Relaxed surfaces of IrRu3B4 (P-6m2)

Miller indices refer to the conventional cell with roughly a = 5.8 Å, c = 2.9 Å. A slab's termination, or an adsorbate's site, needn't be the most stable one. Unless it was free, the lattice is the bulk crystal's, which may come from another functional.

A (0001) slab (12 B, 3 Ir and 9 Ru atoms), relaxed in r2SCAN with the first 12 atoms held:
24
Lattice="5.7825 0 0 -2.8913 5.0078 0 0 0 22.8604" pbc="T T F"
B 0 1.713 10.023
B 2.891 1.669 10.023
B -1.407 4.151 10.023
B 1.407 4.151 10.023
Ir 0 0 11.43
Ru 2.891 0.003 11.43
Ru 1.448 2.502 11.43
Ru 4.334 2.502 11.43
B 0 1.713 12.837
B 2.891 1.669 12.837
B -1.407 4.151 12.837
B 1.407 4.151 12.837
B -0.027 1.699 7.493
B 1.406 4.181 7.493
Ru 2.852 0.027 8.637
Ru 1.478 2.485 8.632
Ru 4.294 2.524 8.637
Ir -2.876 4.999 8.63
Ir 5.777 0.003 14.193
Ru -1.422 2.498 14.248
Ru 1.399 2.531 14.228
Ru 0.017 4.991 14.248
B 2.871 1.681 15.363
B -1.538 4.226 15.41

A (0001) slab (12 B, 3 Ir and 9 Ru atoms), relaxed in r2SCAN with the first 14 atoms held:
24
Lattice="5.7825 0 0 -2.8913 5.0078 0 0 0 22.8604" pbc="T T F"
B -0.027 1.699 6.243
B 1.406 4.181 6.243
Ru 2.852 0.027 7.387
Ru 1.478 2.485 7.382
Ru 4.294 2.524 7.387
Ir -2.876 4.999 7.38
B 0 1.713 8.773
B 2.891 1.669 8.773
B -1.407 4.151 8.773
B 1.407 4.151 8.773
Ir 0 0 10.18
Ru 2.891 0.003 10.18
Ru 1.448 2.502 10.18
Ru 4.334 2.502 10.18
B 2.864 1.685 11.64
B -1.46 4.181 11.607
B 0.064 1.646 11.657
B 1.498 4.129 11.657
Ru -1.394 2.485 13.003
Ru 1.431 2.512 13.016
Ir -2.86 4.99 13.001
Ru 0.042 4.972 13.003
B 2.929 1.647 14.13
B -1.468 4.186 14.19

A (0001) slab (12 B, 3 Ir and 9 Ru atoms), relaxed in r2SCAN with the first 14 atoms held:
24
Lattice="5.7825 0 0 -2.8913 5.0078 0 0 0 22.8604" pbc="T T F"
B 2.871 1.681 6.247
B -1.538 4.226 6.2
Ir 5.777 0.003 7.418
Ru -1.422 2.498 7.362
Ru 1.399 2.531 7.382
Ru 0.017 4.991 7.362
B 0 1.713 8.773
B 2.891 1.669 8.773
B -1.407 4.151 8.773
B 1.407 4.151 8.773
Ir 0 0 10.18
Ru 2.891 0.003 10.18
Ru 1.448 2.502 10.18
Ru 4.334 2.502 10.18
B -0.038 1.724 11.616
B 1.379 4.178 11.616
B 2.977 1.62 11.656
B -1.358 4.123 11.67
Ru 2.886 0.007 13.017
Ru 1.507 2.469 12.977
Ru 4.328 2.505 13.017
Ir -2.855 4.987 12.989
B 0.039 1.675 14.141
B 1.46 4.137 14.141

A (0001) slab with H2O added as an adsorbate (36 B, 2 H, 9 Ir, 1 O and 27 Ru atoms), relaxed in r2SCAN with the first 42 atoms held:
75
Lattice="0 10.0157 0 -8.6738 5.0078 0 0 0 22.8604" pbc="T T F"
B -0.027 1.699 6.243
B -4.376 4.181 6.243
B -2.918 6.707 6.243
B -7.268 9.189 6.243
B -1.485 9.189 6.243
B -5.809 11.715 6.243
Ru -4.304 2.485 7.382
Ru -1.489 2.524 7.387
Ir -8.659 4.999 7.38
Ru -5.822 5.035 7.387
Ir -2.876 4.999 7.38
Ru -0.039 5.035 7.387
Ru -7.196 7.493 7.382
Ru -4.38 7.532 7.387
Ru -1.413 7.493 7.382
Ir -5.767 10.007 7.38
Ru -2.93 10.043 7.387
Ru -7.271 12.54 7.387
B -2.891 1.669 8.773
B 0 1.713 8.773
B -7.19 4.151 8.773
B -4.375 4.151 8.773
B -1.407 4.151 8.773
B -5.783 6.677 8.773
B -2.891 6.721 8.773
B 0 6.677 8.773
B -7.266 9.159 8.773
B -4.299 9.159 8.773
B -1.484 9.159 8.773
B -5.783 11.729 8.773
Ir 0 0 10.18
Ru -4.334 2.502 10.18
Ru -1.448 2.502 10.18
Ru -5.783 5.011 10.18
Ir -2.891 5.008 10.18
Ru 0 5.011 10.18
Ru -7.226 7.51 10.18
Ru -4.34 7.51 10.18
Ru -1.443 7.51 10.18
Ir -5.783 10.016 10.18
Ru -2.891 10.019 10.18
Ru -7.231 12.518 10.18
B -0.021 1.613 11.64
B -2.924 1.694 11.624
B -1.448 4.175 11.594
B -2.826 6.657 11.611
B 0 6.674 11.603
B -4.339 9.217 11.61
B -5.72 11.644 11.644
B -7.233 14.182 11.647
B -4.282 4.155 11.658
B -7.216 9.181 11.661
B -1.424 9.154 11.655
B -5.777 6.647 11.756
Ru -4.347 2.513 12.999
Ru -1.429 2.503 13.016
Ru -5.742 4.797 13.017
Ir -2.818 5.002 12.988
Ru -1.381 7.479 13.012
Ru -7.408 7.585 12.984
Ru -4.134 7.624 12.996
Ru -8.647 10.039 13.043
Ir -5.748 10.003 13.003
Ru -2.843 10.066 13.021
Ru -7.198 12.475 12.97
Ir -8.669 14.846 13.034
B -5.756 6.709 13.61
B -2.881 1.71 14.194
B -1.452 4.237 14.232
B -4.319 9.295 14.224
B -8.573 11.658 14.338
B -8.635 13.333 14.387
O -5.584 4.323 15.195
H -4.653 4.119 15.382
H -6.094 13.53 15.371

A (0001) slab with H2O added as an adsorbate (36 B, 2 H, 9 Ir, 1 O and 27 Ru atoms), relaxed in r2SCAN with the first 42 atoms held:
75
Lattice="0 10.0157 0 -8.6738 5.0078 0 0 0 22.8604" pbc="T T F"
B -2.912 1.681 6.247
B -7.32 4.226 6.2
B -1.538 4.226 6.2
B -5.803 6.689 6.247
B -0.02 6.689 6.247
B -4.429 9.234 6.2
Ir -0.005 0.003 7.418
Ru -4.384 2.531 7.382
Ru -1.422 2.498 7.362
Ru -5.766 4.991 7.362
Ir -2.897 5.011 7.418
Ru -7.275 7.539 7.382
Ru -4.314 7.506 7.362
Ru -1.493 7.539 7.382
Ru -8.657 9.998 7.362
Ir -5.788 10.019 7.418
Ru -2.875 9.998 7.362
Ru -7.205 12.514 7.362
B -2.891 1.669 8.773
B 0 1.713 8.773
B -7.19 4.151 8.773
B -4.375 4.151 8.773
B -1.407 4.151 8.773
B -5.783 6.677 8.773
B -2.891 6.721 8.773
B 0 6.677 8.773
B -7.266 9.159 8.773
B -4.299 9.159 8.773
B -1.484 9.159 8.773
B -5.783 11.729 8.773
Ir 0 0 10.18
Ru -4.334 2.502 10.18
Ru -1.448 2.502 10.18
Ru -5.783 5.011 10.18
Ir -2.891 5.008 10.18
Ru 0 5.011 10.18
Ru -7.226 7.51 10.18
Ru -4.34 7.51 10.18
Ru -1.443 7.51 10.18
Ir -5.783 10.016 10.18
Ru -2.891 10.019 10.18
Ru -7.231 12.518 10.18
B -0.002 1.704 11.553
B -2.918 6.747 11.589
B -7.288 9.193 11.62
B -1.518 9.179 11.633
B -5.822 11.713 11.575
B -1.363 4.148 11.665
B -7.142 4.165 11.679
B -4.411 4.177 11.655
B -5.744 6.595 11.683
B -4.241 9.1 11.696
B -8.56 11.644 11.673
B -2.857 11.647 11.673
Ru -4.295 2.51 13.019
Ru -1.487 2.533 13.045
Ir -8.66 5.02 12.991
Ru -5.803 4.999 13.013
Ir -2.874 4.959 13.018
Ru -4.327 7.447 13.014
Ru -1.383 7.447 12.99
Ru -7.201 7.497 12.978
Ru -8.646 10.04 13.029
Ir -5.728 10.003 13.001
Ru -2.908 9.996 13.033
Ru -7.164 12.52 13.005
B -1.428 9.107 14.128
B 0 1.717 14.164
B -2.845 6.616 14.171
B -7.17 9.157 14.153
B -5.703 11.7 14.202
B -2.863 3.3 14.263
O -5.879 4.913 15.193
H -5.796 3.957 15.356
H -6.802 5.138 15.393

A (0001) slab with H2O added as an adsorbate (36 B, 2 H, 9 Ir, 1 O and 27 Ru atoms), relaxed in r2SCAN with the first 42 atoms held:
75
Lattice="0 10.0157 0 -8.6738 5.0078 0 0 0 22.8604" pbc="T T F"
B -0.027 1.699 6.243
B -4.376 4.181 6.243
B -2.918 6.707 6.243
B -7.268 9.189 6.243
B -1.485 9.189 6.243
B -5.809 11.715 6.243
Ru -4.304 2.485 7.382
Ru -1.489 2.524 7.387
Ir -8.659 4.999 7.38
Ru -5.822 5.035 7.387
Ir -2.876 4.999 7.38
Ru -0.039 5.035 7.387
Ru -7.196 7.493 7.382
Ru -4.38 7.532 7.387
Ru -1.413 7.493 7.382
Ir -5.767 10.007 7.38
Ru -2.93 10.043 7.387
Ru -7.271 12.54 7.387
B -2.891 1.669 8.773
B 0 1.713 8.773
B -7.19 4.151 8.773
B -4.375 4.151 8.773
B -1.407 4.151 8.773
B -5.783 6.677 8.773
B -2.891 6.721 8.773
B 0 6.677 8.773
B -7.266 9.159 8.773
B -4.299 9.159 8.773
B -1.484 9.159 8.773
B -5.783 11.729 8.773
Ir 0 0 10.18
Ru -4.334 2.502 10.18
Ru -1.448 2.502 10.18
Ru -5.783 5.011 10.18
Ir -2.891 5.008 10.18
Ru 0 5.011 10.18
Ru -7.226 7.51 10.18
Ru -4.34 7.51 10.18
Ru -1.443 7.51 10.18
Ir -5.783 10.016 10.18
Ru -2.891 10.019 10.18
Ru -7.231 12.518 10.18
B -7.252 4.188 11.641
B -1.453 4.183 11.612
B -8.647 6.625 11.643
B -2.849 6.673 11.641
B -0.004 6.672 11.605
B -4.364 9.19 11.619
B -5.723 11.632 11.642
B -4.254 4.183 11.655
B -5.803 6.674 11.654
B -7.196 9.126 11.695
B -1.416 9.17 11.671
B -2.928 11.698 11.65
Ru -1.393 2.487 12.995
Ru -4.414 2.567 12.986
Ru -5.734 4.912 12.969
Ir -2.834 5.011 13.02
Ru -7.261 7.451 13.012
Ru -4.299 7.482 13.012
Ru -1.382 7.492 13.005
Ru -8.63 10.019 13.035
Ir -5.775 9.99 13.015
Ru -2.888 9.99 13.012
Ru -7.165 12.513 12.964
Ir -8.637 14.867 13.066
B -2.903 1.693 14.087
B -1.421 4.204 14.205
B -5.747 6.605 14.204
B -4.392 9.123 14.199
B -8.561 11.669 14.306
B -8.604 13.344 14.392
O -5.834 6.307 15.748
H -6.54 5.643 15.881
H -4.985 5.938 16.052

A (0001) slab (36 B, 9 Ir and 27 Ru atoms), relaxed in r2SCAN with the first 42 atoms held:
72
Lattice="0 10.0157 0 -8.6738 5.0078 0 0 0 22.8604" pbc="T T F"
B -0.027 1.699 6.243
B -4.376 4.181 6.243
B -2.918 6.707 6.243
B -7.268 9.189 6.243
B -1.485 9.189 6.243
B -5.809 11.715 6.243
Ru -4.304 2.485 7.382
Ru -1.489 2.524 7.387
Ir -8.659 4.999 7.38
Ru -5.822 5.035 7.387
Ir -2.876 4.999 7.38
Ru -0.039 5.035 7.387
Ru -7.196 7.493 7.382
Ru -4.38 7.532 7.387
Ru -1.413 7.493 7.382
Ir -5.767 10.007 7.38
Ru -2.93 10.043 7.387
Ru -7.271 12.54 7.387
B -2.891 1.669 8.773
B 0 1.713 8.773
B -7.19 4.151 8.773
B -4.375 4.151 8.773
B -1.407 4.151 8.773
B -5.783 6.677 8.773
B -2.891 6.721 8.773
B 0 6.677 8.773
B -7.266 9.159 8.773
B -4.299 9.159 8.773
B -1.484 9.159 8.773
B -5.783 11.729 8.773
Ir 0 0 10.18
Ru -4.334 2.502 10.18
Ru -1.448 2.502 10.18
Ru -5.783 5.011 10.18
Ir -2.891 5.008 10.18
Ru 0 5.011 10.18
Ru -7.226 7.51 10.18
Ru -4.34 7.51 10.18
Ru -1.443 7.51 10.18
Ir -5.783 10.016 10.18
Ru -2.891 10.019 10.18
Ru -7.231 12.518 10.18
B -1.452 4.181 11.61
B -8.647 6.628 11.646
B -2.849 6.667 11.634
B -0.004 6.675 11.605
B -4.359 9.188 11.623
B -5.732 11.645 11.639
B -2.929 1.69 11.651
B -7.246 4.189 11.651
B -4.273 4.186 11.661
B -5.802 6.667 11.659
B -7.209 9.119 11.687
B -1.411 9.161 11.663
Ru -1.399 2.488 12.999
Ru -4.417 2.563 12.993
Ru -5.741 4.944 12.974
Ir -2.82 5.004 13.011
Ru -7.256 7.458 13.007
Ru -4.286 7.49 13.014
Ru -1.39 7.482 13.004
Ru -8.634 10.024 13.036
Ir -5.791 10.004 13
Ru -2.878 10.001 13.011
Ru -7.186 12.505 12.968
Ir -8.659 14.857 13.057
B -2.897 1.701 14.09
B -5.759 6.617 14.112
B -1.416 4.214 14.211
B -4.384 9.196 14.172
B -8.579 11.661 14.317
B -8.624 13.338 14.388

A (0001) slab (36 B, 9 Ir and 27 Ru atoms), relaxed in r2SCAN with the first 42 atoms held:
72
Lattice="0 10.0157 0 -8.6738 5.0078 0 0 0 22.8604" pbc="T T F"
B -2.912 1.681 6.247
B -7.32 4.226 6.2
B -1.538 4.226 6.2
B -5.803 6.689 6.247
B -0.02 6.689 6.247
B -4.429 9.234 6.2
Ir -0.005 0.003 7.418
Ru -4.384 2.531 7.382
Ru -1.422 2.498 7.362
Ru -5.766 4.991 7.362
Ir -2.897 5.011 7.418
Ru -7.275 7.539 7.382
Ru -4.314 7.506 7.362
Ru -1.493 7.539 7.382
Ru -8.657 9.998 7.362
Ir -5.788 10.019 7.418
Ru -2.875 9.998 7.362
Ru -7.205 12.514 7.362
B -2.891 1.669 8.773
B 0 1.713 8.773
B -7.19 4.151 8.773
B -4.375 4.151 8.773
B -1.407 4.151 8.773
B -5.783 6.677 8.773
B -2.891 6.721 8.773
B 0 6.677 8.773
B -7.266 9.159 8.773
B -4.299 9.159 8.773
B -1.484 9.159 8.773
B -5.783 11.729 8.773
Ir 0 0 10.18
Ru -4.334 2.502 10.18
Ru -1.448 2.502 10.18
Ru -5.783 5.011 10.18
Ir -2.891 5.008 10.18
Ru 0 5.011 10.18
Ru -7.226 7.51 10.18
Ru -4.34 7.51 10.18
Ru -1.443 7.51 10.18
Ir -5.783 10.016 10.18
Ru -2.891 10.019 10.18
Ru -7.231 12.518 10.18
B -0.005 1.706 11.555
B -4.396 4.172 11.649
B -2.913 6.746 11.583
B -7.289 9.195 11.622
B -1.521 9.178 11.631
B -5.824 11.712 11.579
B -1.363 4.145 11.668
B -7.154 4.169 11.679
B -5.749 6.612 11.673
B -4.245 9.097 11.698
B -8.563 11.647 11.678
B -2.849 11.645 11.676
Ru -4.287 2.515 13.011
Ir -8.657 5.018 12.989
Ru -5.793 5.015 12.99
Ir -2.875 4.958 13.023
Ru -4.324 7.432 13.009
Ru -1.388 7.448 12.993
Ru -7.199 7.493 12.978
Ru -8.649 10.04 13.029
Ir -5.728 10.007 13.004
Ru -2.905 9.991 13.034
Ru -7.167 12.541 13.006
Ru -1.483 2.531 13.052
B -1.418 9.107 14.132
B -7.175 9.154 14.15
B -2.858 6.61 14.185
B -8.66 6.706 14.167
B -5.683 11.716 14.186
B -2.868 3.298 14.269

A (0001) slab with NH3 added as an adsorbate (36 B, 3 H, 9 Ir, 1 N and 27 Ru atoms), relaxed in r2SCAN with the first 42 atoms held:
76
Lattice="0 10.0157 0 -8.6738 5.0078 0 0 0 22.8604" pbc="T T F"
B -2.912 1.681 6.247
B -7.32 4.226 6.2
B -1.538 4.226 6.2
B -5.803 6.689 6.247
B -0.02 6.689 6.247
B -4.429 9.234 6.2
Ir -0.005 0.003 7.418
Ru -4.384 2.531 7.382
Ru -1.422 2.498 7.362
Ru -5.766 4.991 7.362
Ir -2.897 5.011 7.418
Ru -7.275 7.539 7.382
Ru -4.314 7.506 7.362
Ru -1.493 7.539 7.382
Ru -8.657 9.998 7.362
Ir -5.788 10.019 7.418
Ru -2.875 9.998 7.362
Ru -7.205 12.514 7.362
B -2.891 1.669 8.773
B 0 1.713 8.773
B -7.19 4.151 8.773
B -4.375 4.151 8.773
B -1.407 4.151 8.773
B -5.783 6.677 8.773
B -2.891 6.721 8.773
B 0 6.677 8.773
B -7.266 9.159 8.773
B -4.299 9.159 8.773
B -1.484 9.159 8.773
B -5.783 11.729 8.773
Ir 0 0 10.18
Ru -4.334 2.502 10.18
Ru -1.448 2.502 10.18
Ru -5.783 5.011 10.18
Ir -2.891 5.008 10.18
Ru 0 5.011 10.18
Ru -7.226 7.51 10.18
Ru -4.34 7.51 10.18
Ru -1.443 7.51 10.18
Ir -5.783 10.016 10.18
Ru -2.891 10.019 10.18
Ru -7.231 12.518 10.18
B -2.852 1.646 11.628
B -4.402 4.18 11.631
B -5.711 6.68 11.618
B -2.901 6.713 11.595
B -7.264 9.171 11.595
B -8.64 11.622 11.617
B -5.821 11.737 11.631
B -0.01 1.677 11.658
B -7.173 4.141 11.674
B -1.426 4.095 11.697
B -4.259 9.204 11.697
B -1.458 9.185 11.658
Ru -4.292 2.478 12.993
Ir -8.625 4.98 12.969
Ir -2.879 5.05 13.031
Ru -5.82 5.072 12.989
Ru -7.179 7.495 12.97
Ru -4.275 7.539 13.005
Ru -1.406 7.478 12.969
Ru -8.666 9.949 13.005
Ir -5.812 9.985 13.031
Ru -7.302 12.52 12.989
Ru -1.314 2.474 13.052
Ru -2.8 9.916 13.052
B -4.36 4.172 14.114
B -5.793 11.706 14.115
B -2.817 6.672 14.306
B -7.186 9.119 14.305
B -8.641 8.283 14.375
B -2.819 8.35 14.376
N -8.589 14.971 15.104
H -8.564 5.919 15.432
H -0.777 9.527 15.426
H -7.793 14.466 15.483

A (0001) slab (36 B, 9 Ir and 27 Ru atoms), relaxed in r2SCAN with the first 42 atoms held:
72
Lattice="0 10.0157 0 -8.6738 5.0078 0 0 0 22.8604" pbc="T T F"
B -2.912 1.681 6.247
B -7.32 4.226 6.2
B -1.538 4.226 6.2
B -5.803 6.689 6.247
B -0.02 6.689 6.247
B -4.429 9.234 6.2
Ir -0.005 0.003 7.418
Ru -4.384 2.531 7.382
Ru -1.422 2.498 7.362
Ru -5.766 4.991 7.362
Ir -2.897 5.011 7.418
Ru -7.275 7.539 7.382
Ru -4.314 7.506 7.362
Ru -1.493 7.539 7.382
Ru -8.657 9.998 7.362
Ir -5.788 10.019 7.418
Ru -2.875 9.998 7.362
Ru -7.205 12.514 7.362
B -2.891 1.669 8.773
B 0 1.713 8.773
B -7.19 4.151 8.773
B -4.375 4.151 8.773
B -1.407 4.151 8.773
B -5.783 6.677 8.773
B -2.891 6.721 8.773
B 0 6.677 8.773
B -7.266 9.159 8.773
B -4.299 9.159 8.773
B -1.484 9.159 8.773
B -5.783 11.729 8.773
Ir 0 0 10.18
Ru -4.334 2.502 10.18
Ru -1.448 2.502 10.18
Ru -5.783 5.011 10.18
Ir -2.891 5.008 10.18
Ru 0 5.011 10.18
Ru -7.226 7.51 10.18
Ru -4.34 7.51 10.18
Ru -1.443 7.51 10.18
Ir -5.783 10.016 10.18
Ru -2.891 10.019 10.18
Ru -7.231 12.518 10.18
B -2.874 1.659 11.603
B -4.402 4.188 11.636
B -5.701 6.681 11.622
B -2.901 6.718 11.597
B -7.268 9.169 11.597
B -8.636 11.612 11.622
B -5.827 11.734 11.636
B -7.168 4.138 11.685
B -1.431 4.078 11.71
B -8.672 6.697 11.652
B -4.247 9.216 11.71
B -1.462 9.168 11.652
Ir -8.648 4.993 12.948
Ru -4.296 2.48 12.979
Ru -0.006 4.929 13.009
Ru -5.851 5.081 12.993
Ir -2.877 5.059 13.028
Ru -7.178 7.479 12.972
Ru -1.392 7.484 12.972
Ru -4.272 7.557 13.009
Ir -5.82 9.979 13.028
Ru -7.325 12.541 12.993
Ru -1.308 2.417 13.058
Ru -2.747 9.94 13.058
B -4.358 4.171 14.086
B -5.792 11.705 14.088
B -2.804 6.687 14.303
B -7.193 9.1 14.303
B -8.633 8.244 14.367
B -2.781 8.363 14.368
